Relaxed structures: I4/mcm Cr5B3(112) on Fd-3m LiGa(111)

2 cells of Cr5B3(112) on 6 of LiGa(111), with [1-10] along [1-21]; the film is strained by +4.5% and −1.6% in the plane and −0.3% along its normal. The learned potential PET-MAD placed the film on the substrate, for up to three pairs of terminations. DFT then relaxed up to 6 Å on each side of the interface, with the rest of the substrate held and the rest of the film rigid, and the same atoms of each slab alone.

The interface (48 B, 80 Cr, 48 Ga and 48 Li atoms), relaxed in r2SCAN+rVV10:
224
Lattice="0 7.5188 0 -13.023 0 0 0 0 40.32" pbc="T T F"
Li -8.685 0.001 7.249
Li -4.344 0.001 7.249
Li -0.003 0.001 7.249
Li -10.855 3.76 7.249
Li -6.514 3.76 7.249
Li -2.174 3.76 7.249
Ga -10.854 1.25 8.292
Ga -6.513 1.25 8.292
Ga -2.172 1.25 8.292
Ga -8.683 5.01 8.292
Ga -4.342 5.01 8.292
Ga -0.001 5.01 8.292
Ga -8.682 2.504 9.005
Ga -4.341 2.504 9.005
Ga 0 2.504 9.005
Ga -10.852 6.263 9.005
Ga -6.511 6.263 9.005
Ga -2.17 6.263 9.005
Li -10.855 3.758 9.983
Li -6.514 3.758 9.983
Li -2.173 3.758 9.983
Li -8.685 7.517 9.983
Li -4.344 7.517 9.983
Li -0.003 7.517 9.983
Li -10.857 1.25 10.936
Li -6.516 1.25 10.936
Li -2.175 1.25 10.936
Li -8.687 5.01 10.936
Li -4.346 5.01 10.936
Li -0.005 5.01 10.936
Ga -8.683 2.504 11.814
Ga -4.342 2.504 11.814
Ga -0.001 2.504 11.814
Ga -10.853 6.263 11.814
Ga -6.512 6.263 11.814
Ga -2.171 6.263 11.814
Ga -8.682 0 12.701
Ga -4.341 0 12.701
Ga 0 0 12.701
Ga -10.853 3.759 12.701
Ga -6.512 3.759 12.701
Ga -2.171 3.759 12.701
Li -10.853 1.253 13.587
Li -6.512 1.253 13.587
Li -2.171 1.253 13.587
Li -8.682 5.013 13.587
Li -4.341 5.013 13.587
Li 0 5.013 13.587
Li -8.682 2.506 14.473
Li -4.341 2.506 14.473
Li 0 2.506 14.473
Li -10.853 6.266 14.473
Li -6.512 6.266 14.473
Li -2.171 6.266 14.473
Ga -8.682 0 15.359
Ga -4.341 0 15.359
Ga 0 0 15.359
Ga -10.853 3.759 15.359
Ga -6.512 3.759 15.359
Ga -2.171 3.759 15.359
Ga -4.32 5.006 16.099
Ga -6.475 1.173 16.247
Ga -2.204 1.247 16.178
Ga -8.722 4.986 16.152
Ga -0.024 5.04 16.221
Ga -10.789 1.251 16.264
Li -0.042 2.508 17.043
Li -6.311 5.981 17.315
Li -11.008 6.283 17.439
Li -8.367 2.526 17.499
Li -4.906 2.959 17.583
Li -2.372 5.437 17.62
Li -10.87 3.583 17.943
Li -8.578 7.439 17.863
Li -0.644 0.05 18.032
Li -3.806 0.198 18.004
Li -2.309 2.742 18.47
Ga -8.705 4.876 18.622
Ga -10.826 1.115 18.934
Ga -0.083 4.782 18.924
Ga -6.344 0.91 18.958
Ga -12.949 2.369 19.693
Ga -6.905 6.102 19.841
Li -6.675 3.358 19.858
Ga -10.796 5.267 20.012
Ga -4.277 1.969 20.198
Ga -4.263 4.487 20.275
Ga -1.989 5.831 20.257
Li -12.375 7.133 20.332
Li -9.239 7.158 20.31
Ga -1.978 0.817 20.427
Li -4.562 6.979 20.427
Li -10.828 3.002 21.193
Li -8.547 4.492 21.169
Ga -8.464 1.875 21.273
Li -1.992 3.349 21.256
Cr -12.786 4.971 21.834
Cr -6.128 1.381 21.875
Cr -12.857 1.453 21.98
Cr -6.141 5.078 21.971
Cr -7.492 6.98 22.318
Cr -1.11 6.95 22.38
Cr -10.293 0.719 22.548
Cr -3.67 0.799 22.542
Cr -3.647 5.618 22.542
Cr -10.365 5.671 22.484
B -12.027 6.977 22.509
B -5.324 6.973 22.528
Cr -6.846 3.199 23.214
B -11.378 2.32 23.282
B -4.831 2.341 23.266
B -11.381 4.058 23.253
B -4.812 4.051 23.262
B -1.615 4.974 23.307
B -8.14 5.054 23.295
B -8.1 1.318 23.404
B -1.647 1.398 23.351
Cr -0.332 3.187 23.383
Cr -9.362 3.201 23.54
Cr -2.861 3.204 23.665
B -10.868 6.939 24.043
B -4.282 6.957 24.028
Cr -6.028 0.724 24.208
Cr -12.595 5.657 24.206
Cr -6.023 5.668 24.205
Cr -12.591 0.714 24.251
Cr -8.575 6.935 24.413
Cr -2.071 6.944 24.434
Cr -10.18 1.302 24.811
Cr -10.181 5.063 24.819
Cr -3.668 1.32 24.853
Cr -3.68 5.075 24.87
Cr -11.719 3.19 25.247
Cr -5.242 3.192 25.24
Cr -7.763 1.899 25.478
Cr -1.246 1.893 25.509
Cr -7.759 4.492 25.459
Cr -1.244 4.492 25.5
B -9.512 3.187 25.639
B -3.014 3.195 25.684
Cr -10.968 6.944 26.206
Cr -4.462 6.955 26.216
B -8.962 0.319 26.341
B -5.709 1.313 26.346
B -12.214 5.075 26.342
B -5.707 5.074 26.346
B -8.961 6.057 26.344
B -2.453 0.322 26.356
B -12.214 1.309 26.359
B -2.45 6.063 26.357
Cr -6.944 6.951 26.469
Cr -0.43 6.95 26.483
B -8.395 3.193 27.062
B -1.883 3.193 27.062
Cr -10.151 1.905 27.234
Cr -3.64 1.905 27.234
Cr -10.152 4.481 27.234
Cr -3.64 4.481 27.234
Cr -12.694 3.195 27.435
Cr -6.182 3.195 27.435
Cr -7.734 1.314 27.853
Cr -1.222 1.314 27.853
Cr -7.736 5.073 27.853
Cr -1.224 5.073 27.853
Cr -9.288 6.953 28.271
Cr -2.777 6.953 28.271
Cr -11.83 0.723 28.472
Cr -5.318 0.723 28.472
Cr -11.831 5.666 28.471
Cr -5.319 5.666 28.471
B -7.086 6.953 28.631
B -0.575 6.953 28.631
Cr -8.551 3.194 29.215
Cr -2.04 3.194 29.215
B -6.53 2.3 29.35
B -0.018 2.3 29.35
B -9.796 1.323 29.391
B -3.285 1.323 29.391
B -6.529 4.087 29.35
B -0.018 4.087 29.35
B -9.8 5.064 29.391
B -3.288 5.064 29.391
Cr -11.033 3.193 29.476
Cr -4.522 3.193 29.476
B -12.479 6.953 30.042
B -5.967 6.953 30.042
Cr -7.738 0.717 30.203
Cr -1.227 0.717 30.203
Cr -7.738 5.668 30.202
Cr -1.227 5.668 30.202
Cr -10.28 6.955 30.44
Cr -3.768 6.955 30.44
Cr -11.849 1.312 30.887
Cr -5.337 1.312 30.887
Cr -11.849 5.077 30.89
Cr -5.338 5.077 30.89
Cr -6.998 3.195 31.268
Cr -0.487 3.195 31.268
Cr -9.414 1.837 31.629
Cr -2.902 1.837 31.629
B -11.131 3.193 31.576
B -4.62 3.193 31.576
Cr -9.413 4.552 31.626
Cr -2.902 4.552 31.626
Cr -12.629 6.954 32.136
Cr -6.117 6.954 32.136
Cr -8.656 6.955 32.185
Cr -2.145 6.955 32.185
B -7.3 1.251 32.293
B -0.789 1.251 32.293
B -7.302 5.139 32.293
B -0.791 5.139 32.293
B -10.658 0.285 32.428
B -4.146 0.285 32.428
B -10.656 6.102 32.428
B -4.145 6.102 32.428
Cr -11.901 1.972 33.045
Cr -5.389 1.972 33.045
B -10.175 3.195 33.044
B -3.664 3.195 33.044
Cr -11.903 4.416 33.043
Cr -5.391 4.416 33.043
Cr -7.935 3.195 33.116
Cr -1.423 3.195 33.116

The strained slab of I4/mcm Cr5B3(112) alone (48 B and 80 Cr atoms), relaxed in r2SCAN+rVV10:
128
Lattice="0 7.5188 0 -13.023 0 0 0 0 25.6" pbc="T T F"
Cr -12.855 1.356 7.223
Cr -6.343 1.356 7.223
Cr -12.855 4.976 7.223
Cr -6.343 4.976 7.223
B -11.922 6.925 7.644
B -5.411 6.925 7.644
Cr -7.626 6.925 7.71
Cr -1.115 6.925 7.71
Cr -10.188 0.704 7.864
Cr -3.676 0.704 7.864
Cr -10.188 5.627 7.864
Cr -3.676 5.627 7.864
B -11.363 2.311 8.385
B -4.852 2.311 8.385
B -11.363 4.021 8.385
B -4.852 4.021 8.385
B -8.174 1.381 8.485
B -1.663 1.381 8.485
Cr -6.874 3.166 8.542
Cr -0.363 3.166 8.542
B -8.174 4.95 8.485
B -1.663 4.95 8.485
Cr -9.387 3.166 8.757
Cr -2.875 3.166 8.757
B -10.892 6.925 9.272
B -4.381 6.925 9.272
Cr -12.614 0.709 9.392
Cr -6.103 0.709 9.392
Cr -12.614 5.623 9.392
Cr -6.103 5.623 9.392
Cr -8.554 6.925 9.651
Cr -2.042 6.925 9.651
Cr -10.224 1.281 10.035
Cr -3.712 1.281 10.035
Cr -10.224 5.051 10.035
Cr -3.713 5.051 10.035
Cr -11.757 3.166 10.424
Cr -5.246 3.166 10.424
Cr -7.789 1.875 10.698
Cr -1.278 1.875 10.698
Cr -7.789 4.457 10.698
Cr -1.278 4.457 10.698
B -9.554 3.166 10.844
B -3.043 3.166 10.844
Cr -11.01 6.925 11.43
Cr -4.499 6.925 11.43
B -12.247 1.29 11.544
B -5.735 1.29 11.544
B -12.246 5.042 11.544
B -5.735 5.042 11.544
B -8.995 0.298 11.556
B -2.484 0.298 11.556
B -8.996 6.034 11.556
B -2.484 6.034 11.556
Cr -6.967 6.926 11.693
Cr -0.456 6.926 11.693
B -8.428 3.166 12.266
B -1.916 3.166 12.266
Cr -10.184 1.877 12.438
Cr -3.673 1.877 12.438
Cr -10.185 4.453 12.438
Cr -3.673 4.453 12.438
Cr -12.727 3.167 12.639
Cr -6.215 3.167 12.639
Cr -7.767 1.286 13.056
Cr -1.255 1.286 13.056
Cr -7.769 5.045 13.057
Cr -1.257 5.045 13.057
Cr -9.321 6.925 13.475
Cr -2.81 6.925 13.475
Cr -11.863 0.695 13.676
Cr -5.351 0.695 13.676
Cr -11.864 5.638 13.675
Cr -5.352 5.638 13.675
B -7.119 6.925 13.835
B -0.608 6.925 13.835
Cr -8.584 3.167 14.419
Cr -2.073 3.167 14.419
B -9.829 1.296 14.594
B -3.318 1.296 14.594
B -6.563 2.273 14.553
B -0.051 2.273 14.553
B -6.562 4.059 14.554
B -0.051 4.059 14.554
B -9.833 5.037 14.595
B -3.321 5.037 14.595
Cr -11.066 3.166 14.68
Cr -4.555 3.166 14.68
B -12.512 6.925 15.245
B -6 6.925 15.245
Cr -7.771 0.69 15.406
Cr -1.26 0.69 15.406
Cr -7.771 5.641 15.406
Cr -1.26 5.641 15.406
Cr -10.313 6.927 15.644
Cr -3.801 6.927 15.644
Cr -11.882 1.284 16.091
Cr -5.37 1.284 16.091
Cr -11.882 5.049 16.094
Cr -5.371 5.049 16.094
Cr -7.031 3.167 16.472
Cr -0.52 3.167 16.472
Cr -9.447 1.809 16.833
Cr -2.935 1.809 16.833
B -11.164 3.166 16.78
B -4.653 3.166 16.78
Cr -9.446 4.525 16.83
Cr -2.935 4.525 16.83
Cr -12.662 6.926 17.339
Cr -6.15 6.926 17.339
Cr -8.689 6.928 17.389
Cr -2.178 6.928 17.389
B -7.333 1.224 17.497
B -0.822 1.224 17.497
B -7.335 5.111 17.497
B -0.824 5.111 17.497
B -10.691 0.258 17.632
B -4.179 0.258 17.632
B -10.689 6.074 17.632
B -4.178 6.074 17.632
Cr -11.934 1.944 18.249
Cr -5.422 1.944 18.249
B -10.208 3.167 18.248
B -3.697 3.167 18.248
Cr -11.936 4.389 18.247
Cr -5.424 4.389 18.247
Cr -7.968 3.168 18.32
Cr -1.456 3.168 18.32

The interface (48 B, 80 Cr, 48 Ga and 48 Li atoms), relaxed in r2SCAN+rVV10:
224
Lattice="0 7.5188 0 -13.023 0 0 0 0 40.32" pbc="T T F"
Li -8.685 0.001 7.24
Li -4.344 0.001 7.24
Li -0.003 0.001 7.24
Li -10.855 3.76 7.24
Li -6.514 3.76 7.24
Li -2.174 3.76 7.24
Ga -10.854 1.25 8.283
Ga -6.513 1.25 8.283
Ga -2.172 1.25 8.283
Ga -8.683 5.01 8.283
Ga -4.342 5.01 8.283
Ga -0.001 5.01 8.283
Ga -8.682 2.504 8.997
Ga -4.341 2.504 8.997
Ga 0 2.504 8.997
Ga -10.852 6.263 8.997
Ga -6.511 6.263 8.997
Ga -2.17 6.263 8.997
Li -10.855 3.758 9.974
Li -6.514 3.758 9.974
Li -2.173 3.758 9.974
Li -8.685 7.517 9.974
Li -4.344 7.517 9.974
Li -0.003 7.517 9.974
Li -10.857 1.25 10.927
Li -6.516 1.25 10.927
Li -2.175 1.25 10.927
Li -8.687 5.01 10.927
Li -4.346 5.01 10.927
Li -0.005 5.01 10.927
Ga -8.683 2.504 11.806
Ga -4.342 2.504 11.806
Ga -0.001 2.504 11.806
Ga -10.853 6.263 11.806
Ga -6.512 6.263 11.806
Ga -2.171 6.263 11.806
Ga -8.682 0 12.693
Ga -4.341 0 12.693
Ga 0 0 12.693
Ga -10.853 3.759 12.693
Ga -6.512 3.759 12.693
Ga -2.171 3.759 12.693
Li -10.853 1.253 13.579
Li -6.512 1.253 13.579
Li -2.171 1.253 13.579
Li -8.682 5.013 13.579
Li -4.341 5.013 13.579
Li 0 5.013 13.579
Li -8.682 2.506 14.465
Li -4.341 2.506 14.465
Li 0 2.506 14.465
Li -10.853 6.266 14.465
Li -6.512 6.266 14.465
Li -2.171 6.266 14.465
Ga -8.682 0 15.351
Ga -4.341 0 15.351
Ga 0 0 15.351
Ga -10.853 3.759 15.351
Ga -6.512 3.759 15.351
Ga -2.171 3.759 15.351
Ga -10.833 1.232 16.21
Ga -6.535 1.183 16.183
Ga -2.166 1.246 16.193
Ga -4.307 4.984 16.155
Ga -8.711 5.059 16.178
Ga -0.027 5.049 16.297
Li -6.481 6.153 17.034
Li -8.506 2.638 17.149
Li -4.771 2.586 17.318
Li -2.315 6.272 17.384
Li -12.934 2.523 17.498
Li -2.416 3.598 17.877
Li -10.674 4.156 17.85
Li -9.983 6.649 17.926
Li -12.754 7.366 17.987
Li -4.731 0.157 18.337
Li -7.732 0.658 18.623
Ga -2.097 0.999 18.69
Ga -10.513 1.502 18.737
Li -7.993 4.901 18.716
Ga -4.518 4.888 18.694
Ga -0.393 4.978 18.931
Li -6.256 3.224 19.701
Ga -3.846 2.22 20.091
Ga -8.735 2.794 20.084
Li -1.361 2.933 20.065
Li -11.406 3.646 20.084
Ga -12.476 1.252 20.29
Ga -6.181 5.925 20.293
Ga -11.886 6.26 20.453
Ga -6.116 0.823 20.571
Ga -2.771 4.983 20.584
Ga -9.422 5.281 20.803
Li -1.321 7.186 20.838
Li -9.373 0.333 20.994
Li -3.807 7.255 21.043
B -5.4 3.365 21.876
B -11.911 3.321 22.014
Cr -0.573 4.596 22.023
Cr -7.182 4.514 22.064
Cr -7.235 2.268 22.175
Cr -0.613 2.211 22.264
Cr -9.726 3.271 22.32
Cr -3.192 3.291 22.286
Cr -4.796 1.514 22.605
Cr -11.275 5.218 22.615
Cr -4.805 5.236 22.57
Cr -11.319 1.482 22.721
Cr -12.722 7.129 23.006
Cr -6.251 7.125 22.956
Cr -2.336 5.807 23.185
Cr -2.302 0.91 23.306
Cr -8.841 5.804 23.293
B -10.524 7.121 23.259
B -4.055 7.138 23.261
Cr -8.824 0.924 23.387
Cr -5.522 3.366 24.017
B -6.732 1.468 24.112
B -3.535 2.465 24.132
Cr -12.027 3.374 24.102
B -10.032 4.248 24.138
B -3.528 4.256 24.095
B -6.758 5.245 24.076
B -0.249 5.25 24.079
B -0.243 1.462 24.175
B -10.048 2.464 24.182
Cr -8.014 3.364 24.306
Cr -1.504 3.381 24.285
B -9.473 7.103 24.839
B -2.96 7.1 24.784
Cr -4.716 5.834 24.93
Cr -11.227 0.862 24.996
Cr -4.716 0.876 24.964
Cr -11.22 5.84 24.982
Cr -7.217 7.109 25.2
Cr -0.717 7.098 25.199
Cr -8.824 1.471 25.642
Cr -2.31 1.469 25.615
Cr -8.816 5.235 25.627
Cr -2.312 5.235 25.605
Cr -3.863 3.363 26.032
Cr -10.369 3.364 26.065
Cr -6.404 2.071 26.239
Cr -12.923 4.645 26.24
Cr -6.399 4.646 26.232
Cr -12.924 2.066 26.259
B -8.157 3.358 26.425
B -1.659 3.357 26.421
Cr -9.609 7.113 26.997
Cr -3.097 7.119 26.973
B -7.597 0.489 27.124
B -1.085 0.489 27.124
B -10.853 1.475 27.122
B -4.342 1.475 27.122
B -10.852 5.239 27.122
B -4.34 5.239 27.122
B -7.597 6.225 27.123
B -1.086 6.225 27.123
Cr -12.1 7.116 27.264
Cr -5.588 7.116 27.264
B -7.031 3.356 27.836
B -0.519 3.356 27.836
Cr -8.787 2.068 28.008
Cr -2.276 2.068 28.008
Cr -8.788 4.644 28.008
Cr -2.276 4.644 28.008
Cr -11.33 3.358 28.209
Cr -4.818 3.358 28.209
Cr -12.885 1.485 28.602
Cr -6.374 1.485 28.602
Cr -12.885 5.229 28.601
Cr -6.373 5.229 28.601
Cr -7.976 7.117 29.025
Cr -1.464 7.117 29.025
Cr -10.481 0.911 29.264
Cr -3.97 0.911 29.264
Cr -10.48 5.804 29.264
Cr -3.969 5.804 29.264
B -12.227 7.116 29.372
B -5.716 7.116 29.372
Cr -7.213 3.358 29.985
Cr -0.701 3.358 29.985
B -8.447 1.494 30.124
B -1.936 1.494 30.124
B -8.452 5.221 30.127
B -1.94 5.221 30.127
B -11.69 2.469 30.156
B -5.179 2.469 30.156
Cr -9.678 3.356 30.243
Cr -3.166 3.356 30.243
B -11.69 4.244 30.156
B -5.178 4.244 30.156
B -11.113 7.116 30.804
B -4.602 7.116 30.804
Cr -12.939 0.864 30.894
Cr -6.427 0.864 30.894
Cr -12.938 5.847 30.892
Cr -6.426 5.847 30.892
Cr -8.915 7.119 31.129
Cr -2.404 7.119 31.129
Cr -10.556 1.507 31.818
Cr -4.045 1.507 31.818
Cr -10.555 5.21 31.819
Cr -4.043 5.21 31.819
Cr -12.165 3.358 32.057
Cr -5.653 3.358 32.057
Cr -8.109 2.042 32.245
Cr -1.598 2.042 32.245
Cr -8.11 4.673 32.245
Cr -1.598 4.673 32.245
B -9.787 3.357 32.386
B -3.275 3.357 32.386
B -12.566 1.377 32.89
B -6.054 1.377 32.89
B -12.565 5.344 32.889
B -6.053 5.344 32.889
Cr -11.293 7.119 32.858
Cr -4.782 7.119 32.858
Cr -7.297 7.119 32.985
Cr -0.785 7.119 32.985
B -9.242 0.436 33.106
B -2.731 0.436 33.106
B -9.243 6.282 33.106
B -2.732 6.282 33.106

The strained slab of I4/mcm Cr5B3(112) alone (48 B and 80 Cr atoms), relaxed in r2SCAN+rVV10:
128
Lattice="0 7.5188 0 -13.023 0 0 0 0 25.6" pbc="T T F"
B -11.862 3.353 7.125
B -5.35 3.353 7.125
Cr -7.194 2.245 7.523
Cr -0.683 2.245 7.523
Cr -7.194 4.461 7.523
Cr -0.682 4.461 7.523
Cr -9.686 3.352 7.611
Cr -3.174 3.352 7.611
Cr -11.376 1.491 8.014
Cr -4.864 1.491 8.014
Cr -11.377 5.215 8.014
Cr -4.865 5.215 8.014
Cr -12.813 7.112 8.424
Cr -6.302 7.112 8.424
B -10.566 7.112 8.536
B -4.055 7.112 8.536
Cr -8.844 0.908 8.634
Cr -2.333 0.908 8.634
Cr -8.844 5.797 8.634
Cr -2.333 5.797 8.634
Cr -12.054 3.353 9.343
Cr -5.543 3.353 9.343
B -10.06 2.462 9.438
B -3.549 2.462 9.438
B -10.06 4.244 9.438
B -3.549 4.244 9.438
B -6.793 1.484 9.47
B -0.281 1.484 9.47
B -6.792 5.221 9.47
B -0.281 5.221 9.47
Cr -8.038 3.353 9.626
Cr -1.527 3.353 9.626
B -9.504 7.112 10.145
B -2.993 7.112 10.145
Cr -11.25 0.866 10.311
Cr -4.739 0.866 10.311
Cr -11.25 5.84 10.31
Cr -4.739 5.84 10.31
Cr -7.261 7.112 10.539
Cr -0.749 7.112 10.539
Cr -8.871 1.474 10.971
Cr -2.36 1.474 10.971
Cr -8.871 5.232 10.971
Cr -2.36 5.232 10.971
Cr -10.411 3.353 11.364
Cr -3.9 3.353 11.364
Cr -12.95 2.065 11.577
Cr -6.438 2.065 11.577
Cr -12.95 4.641 11.577
Cr -6.438 4.641 11.577
B -8.195 3.353 11.756
B -1.684 3.353 11.756
Cr -9.639 7.112 12.326
Cr -3.128 7.112 12.326
B -7.632 0.485 12.46
B -1.12 0.485 12.46
B -10.888 1.471 12.458
B -4.376 1.471 12.458
B -10.886 5.235 12.458
B -4.375 5.235 12.458
B -7.632 6.221 12.46
B -1.12 6.221 12.46
Cr -12.134 7.112 12.6
Cr -5.623 7.112 12.6
B -7.065 3.353 13.172
B -0.554 3.353 13.172
Cr -8.822 2.064 13.344
Cr -2.311 2.064 13.344
Cr -8.823 4.64 13.344
Cr -2.311 4.64 13.344
Cr -11.364 3.354 13.546
Cr -4.853 3.354 13.546
Cr -12.92 1.481 13.938
Cr -6.408 1.481 13.938
Cr -12.919 5.226 13.937
Cr -6.408 5.226 13.937
Cr -8.01 7.113 14.362
Cr -1.499 7.113 14.362
Cr -10.516 0.907 14.601
Cr -4.004 0.907 14.601
Cr -10.515 5.8 14.601
Cr -4.003 5.8 14.601
B -12.262 7.113 14.708
B -5.75 7.113 14.708
Cr -7.248 3.354 15.321
Cr -0.736 3.354 15.321
B -8.482 1.49 15.46
B -1.97 1.49 15.46
B -11.725 2.465 15.492
B -5.213 2.465 15.492
B -11.724 4.24 15.492
B -5.213 4.24 15.492
B -8.486 5.217 15.463
B -1.975 5.217 15.463
Cr -9.712 3.352 15.579
Cr -3.201 3.352 15.579
B -11.148 7.112 16.14
B -4.636 7.112 16.14
Cr -12.973 0.86 16.231
Cr -6.462 0.86 16.231
Cr -12.972 5.843 16.229
Cr -6.461 5.843 16.229
Cr -8.95 7.115 16.465
Cr -2.439 7.115 16.465
Cr -10.591 1.503 17.154
Cr -4.08 1.503 17.154
Cr -10.59 5.206 17.155
Cr -4.078 5.206 17.155
Cr -12.199 3.355 17.394
Cr -5.688 3.355 17.394
Cr -8.144 2.038 17.581
Cr -1.632 2.038 17.581
Cr -8.144 4.669 17.581
Cr -1.633 4.669 17.581
B -9.821 3.353 17.722
B -3.31 3.353 17.722
B -12.6 1.373 18.226
B -6.089 1.373 18.226
B -12.6 5.34 18.225
B -6.088 5.34 18.225
Cr -11.328 7.115 18.195
Cr -4.816 7.115 18.195
Cr -7.332 7.115 18.321
Cr -0.82 7.115 18.321
B -9.277 0.433 18.443
B -2.765 0.433 18.443
B -9.278 6.278 18.442
B -2.766 6.278 18.442

The interface (48 B, 80 Cr, 48 Ga and 48 Li atoms), relaxed in r2SCAN+rVV10:
224
Lattice="0 7.5188 0 -13.023 0 0 0 0 40.32" pbc="T T F"
Li -8.685 0.001 7.077
Li -4.344 0.001 7.077
Li -0.003 0.001 7.077
Li -10.855 3.76 7.077
Li -6.514 3.76 7.077
Li -2.174 3.76 7.077
Ga -10.854 1.25 8.12
Ga -6.513 1.25 8.12
Ga -2.172 1.25 8.12
Ga -8.683 5.01 8.12
Ga -4.342 5.01 8.12
Ga -0.001 5.01 8.12
Ga -8.682 2.504 8.834
Ga -4.341 2.504 8.834
Ga 0 2.504 8.834
Ga -10.852 6.263 8.834
Ga -6.511 6.263 8.834
Ga -2.17 6.263 8.834
Li -10.855 3.758 9.811
Li -6.514 3.758 9.811
Li -2.173 3.758 9.811
Li -8.685 7.517 9.811
Li -4.344 7.517 9.811
Li -0.003 7.517 9.811
Li -10.857 1.25 10.764
Li -6.516 1.25 10.764
Li -2.175 1.25 10.764
Li -8.687 5.01 10.764
Li -4.346 5.01 10.764
Li -0.005 5.01 10.764
Ga -8.683 2.504 11.643
Ga -4.342 2.504 11.643
Ga -0.001 2.504 11.643
Ga -10.853 6.263 11.643
Ga -6.512 6.263 11.643
Ga -2.171 6.263 11.643
Ga -8.682 0 12.53
Ga -4.341 0 12.53
Ga 0 0 12.53
Ga -10.853 3.759 12.53
Ga -6.512 3.759 12.53
Ga -2.171 3.759 12.53
Li -10.853 1.253 13.416
Li -6.512 1.253 13.416
Li -2.171 1.253 13.416
Li -8.682 5.013 13.416
Li -4.341 5.013 13.416
Li 0 5.013 13.416
Li -8.682 2.506 14.302
Li -4.341 2.506 14.302
Li 0 2.506 14.302
Li -10.853 6.266 14.302
Li -6.512 6.266 14.302
Li -2.171 6.266 14.302
Ga -8.682 0 15.188
Ga -4.341 0 15.188
Ga 0 0 15.188
Ga -10.853 3.759 15.188
Ga -6.512 3.759 15.188
Ga -2.171 3.759 15.188
Ga -10.837 1.134 16.017
Ga -6.578 1.321 16.022
Ga -4.276 5.015 16.041
Ga -0.038 4.959 16.038
Ga -2.175 1.183 16.055
Ga -8.689 5.065 16.093
Li -6.408 6.349 16.627
Li -4.392 2.518 17.013
Li -9.089 2.747 17.245
Li -2.137 6.096 17.293
Li -12.029 2.858 17.415
Li -10.941 5.882 17.351
Li -8.891 0.131 17.811
Li -1.923 3.011 17.881
Li -6.585 3.833 17.915
Li -0.066 0.357 18.014
Li -4.098 0.138 18.228
Ga -6.488 1.286 18.595
Ga -0.087 4.962 18.602
Ga -4.331 4.967 18.663
Ga -8.664 5.13 18.867
Ga -6.475 6.329 19.015
Ga -0.069 2.549 19.814
Ga -4.514 2.576 19.863
Ga -8.29 2.735 19.855
Li -10.75 3.883 19.867
Ga -10.717 1.311 19.961
Ga -2.321 1.009 20.098
Li -2.269 4.194 20.167
Li -8.276 0.14 20.334
Li -12.872 7.436 20.821
Li -6.208 4.778 20.89
Ga -3.468 6.287 20.901
Li -5.908 0.183 20.96
Li -12.761 4.934 21.044
Ga -10.073 6.147 20.964
B -1.061 1.614 21.901
B -1.051 3.345 21.942
B -7.563 1.584 22.001
B -7.572 3.308 21.975
B -10.795 0.583 22.114
Cr -9.544 2.448 22.07
Cr -3.05 2.49 22.126
B -4.236 0.662 22.238
Cr -12.043 2.463 22.193
B -10.787 4.29 22.168
B -4.238 4.298 22.2
Cr -5.538 2.482 22.284
B -6.964 6.227 22.71
Cr -2.144 0.001 22.799
Cr -2.164 4.942 22.831
B -0.468 6.213 22.767
Cr -8.668 4.944 22.921
Cr -8.673 7.476 22.915
Cr -11.29 6.215 23.121
Cr -4.766 6.231 23.079
Cr -12.81 0.576 23.373
Cr -6.28 0.576 23.407
Cr -12.814 4.336 23.429
Cr -6.276 4.356 23.383
Cr -7.885 2.461 23.92
Cr -1.377 2.455 23.879
Cr -10.402 1.176 24.129
Cr -3.885 1.181 24.194
Cr -10.414 3.745 24.158
Cr -3.896 3.747 24.194
B -12.188 2.448 24.293
B -5.679 2.466 24.328
Cr -7.113 6.218 24.883
Cr -0.612 6.221 24.884
B -8.36 0.561 24.987
B -1.844 0.563 24.954
B -8.366 4.355 24.991
B -1.841 4.355 24.952
B -11.626 5.329 24.997
B -5.113 5.334 24.988
B -11.631 7.113 24.99
B -5.11 7.108 24.989
Cr -9.618 6.216 25.132
Cr -3.1 6.225 25.129
B -11.065 2.453 25.711
B -4.555 2.461 25.732
Cr -12.828 1.153 25.835
Cr -12.823 3.759 25.839
Cr -6.316 3.771 25.848
Cr -6.312 1.153 25.852
Cr -8.849 2.455 26.092
Cr -2.318 2.46 26.085
Cr -10.407 0.578 26.504
Cr -3.898 0.576 26.519
Cr -10.406 4.338 26.509
Cr -3.905 4.345 26.518
Cr -11.968 6.218 26.906
Cr -5.456 6.218 26.906
Cr -7.999 4.931 27.106
Cr -1.487 4.931 27.106
Cr -7.998 7.507 27.107
Cr -1.486 7.507 27.107
B -9.755 6.218 27.279
B -3.244 6.218 27.279
Cr -11.198 2.458 27.85
Cr -4.686 2.458 27.85
B -12.444 0.582 27.991
B -5.932 0.582 27.991
B -9.189 1.568 27.992
B -2.678 1.568 27.992
B -9.189 3.351 27.993
B -2.677 3.351 27.993
B -12.445 4.336 27.991
B -5.933 4.336 27.991
Cr -7.18 2.459 28.133
Cr -0.669 2.459 28.133
B -8.638 6.218 28.683
B -2.126 6.218 28.683
Cr -10.401 4.928 28.864
Cr -3.889 4.928 28.864
Cr -10.4 7.507 28.864
Cr -3.889 7.507 28.864
Cr -12.945 6.219 29.059
Cr -6.433 6.219 29.059
Cr -7.988 0.587 29.491
Cr -1.476 0.587 29.491
Cr -7.989 4.333 29.493
Cr -1.478 4.333 29.493
Cr -9.596 2.46 29.921
Cr -3.084 2.46 29.921
Cr -12.088 1.192 30.131
Cr -5.577 1.192 30.131
Cr -12.089 3.728 30.131
Cr -5.578 3.728 30.131
B -7.332 2.46 30.296
B -0.821 2.46 30.296
Cr -8.795 6.221 30.798
Cr -2.283 6.221 30.798
B -10.046 0.571 30.966
B -3.535 0.571 30.966
B -10.043 4.348 30.962
B -3.532 4.348 30.962
B -6.785 5.329 30.968
B -0.274 5.329 30.968
B -6.784 7.11 30.967
B -0.273 7.11 30.967
Cr -11.314 6.219 31.102
Cr -4.803 6.219 31.102
Cr -7.996 1.132 31.811
Cr -1.484 1.132 31.811
B -12.776 2.459 31.847
B -6.265 2.459 31.847
Cr -7.993 3.787 31.812
Cr -1.481 3.787 31.812
Cr -10.509 2.463 32.024
Cr -3.997 2.463 32.024
Cr -11.957 0.555 32.415
Cr -5.446 0.555 32.415
Cr -11.957 4.365 32.417
Cr -5.446 4.365 32.417
Cr -7.146 6.224 32.797
Cr -0.634 6.224 32.797
Cr -9.657 5.13 32.911
Cr -3.145 5.13 32.911
Cr -9.659 7.312 32.914
Cr -3.147 7.312 32.914
B -11.502 6.22 33.291
B -4.99 6.22 33.291
